Relaxed structures: In0.1875Ga0.8125As0.0625Sb0.9375/Al0.625Ga0.375As0.0625Sb0.9375 on GaSb(001)

Each layer is strained to the substrate's lattice, and an alloy is one quasirandom cell.

A superlattice of the two layers (Al15As3Ga29In4Sb45), relaxed in r2SCAN:
96
Lattice="8.6394 0 0 0 8.6394 0 0 0 36.9797" pbc="T T T"
Ga 4.356 4.322 0.719
Ga 8.604 4.324 0.748
In 0.018 8.635 0.821
Ga 4.317 8.631 0.837
Sb 2.181 4.333 2.239
Sb 6.459 4.319 2.308
Sb 6.403 8.634 2.434
Sb 2.25 8.622 2.473
Ga 2.196 2.237 3.862
Ga 6.446 2.192 3.886
Ga 2.195 6.395 3.92
Ga 6.447 6.44 3.896
Sb 0.008 2.265 5.344
Sb 8.625 6.36 5.391
Sb 4.313 2.196 5.45
Sb 4.338 6.437 5.495
In 0.032 0.012 6.959
Ga 4.301 0.016 6.962
Ga 4.402 4.293 7.047
Ga 8.567 4.288 7.037
As 6.472 4.229 8.43
Sb 6.395 0.095 8.539
Sb 2.179 4.317 8.52
Sb 2.254 8.638 8.632
Ga 6.446 2.302 10.001
In 6.447 6.35 10.009
Ga 2.195 2.201 10.101
Ga 2.203 6.437 10.105
Sb 8.62 2.279 11.533
Sb 4.339 2.22 11.649
Sb 0.073 6.374 11.623
Sb 4.258 6.448 11.741
Ga 4.325 0.036 13.179
In 8.624 0.032 13.17
Ga 0.033 4.301 13.231
Ga 4.29 4.307 13.275
Sb 6.488 4.32 14.744
Sb 2.242 0.029 14.798
Sb 6.386 0.006 14.806
Sb 2.154 4.298 14.838
Ga 6.459 2.181 16.299
Ga 2.177 6.509 16.329
Ga 6.459 6.463 16.293
Ga 2.175 2.136 16.378
Sb 8.603 2.13 17.847
Sb 8.617 6.516 17.824
Sb 4.35 2.161 17.889
Sb 4.339 6.483 17.869
Al 8.629 4.33 19.33
Ga 4.325 4.328 19.383
Ga 4.427 8.636 19.431
Al 8.518 8.635 19.443
Sb 2.164 0.001 20.866
Sb 2.152 4.321 20.882
Sb 6.482 4.327 20.895
As 6.474 8.629 20.899
Al 6.476 2.051 22.332
Ga 6.474 6.569 22.349
Al 2.162 2.152 22.416
Al 2.161 6.489 22.413
Sb 4.34 2.145 23.931
Sb 8.618 2.144 23.927
Sb 4.341 6.496 23.928
Sb 8.615 6.497 23.925
Al 4.335 4.322 25.473
Al 8.622 4.323 25.471
Al 4.321 8.638 25.494
Al 8.634 8.638 25.491
Sb 6.479 0 27.036
Sb 2.159 4.331 27.036
Sb 6.478 4.318 27.038
Sb 2.157 8.634 27.03
Al 2.152 2.145 28.589
Ga 6.477 2.157 28.565
Ga 2.157 6.502 28.59
Ga 6.481 6.481 28.56
Sb 4.342 2.134 30.114
Sb 8.609 2.136 30.123
Sb 4.339 6.499 30.105
Sb 8.619 6.497 30.113
Ga 4.33 4.321 31.587
Al 8.625 4.32 31.627
Ga 4.417 8.633 31.693
Al 8.523 8.632 31.711
Sb 2.19 4.314 33.125
Sb 6.445 4.322 33.149
Sb 2.163 8.638 33.144
As 6.469 8.627 33.154
Al 6.455 2.047 34.59
Ga 6.452 6.565 34.602
Al 2.186 2.161 34.681
Al 2.184 6.471 34.669
Sb 8.617 2.216 36.136
Sb 8.614 6.422 36.128
Sb 4.343 2.116 36.227
Sb 4.344 6.516 36.216
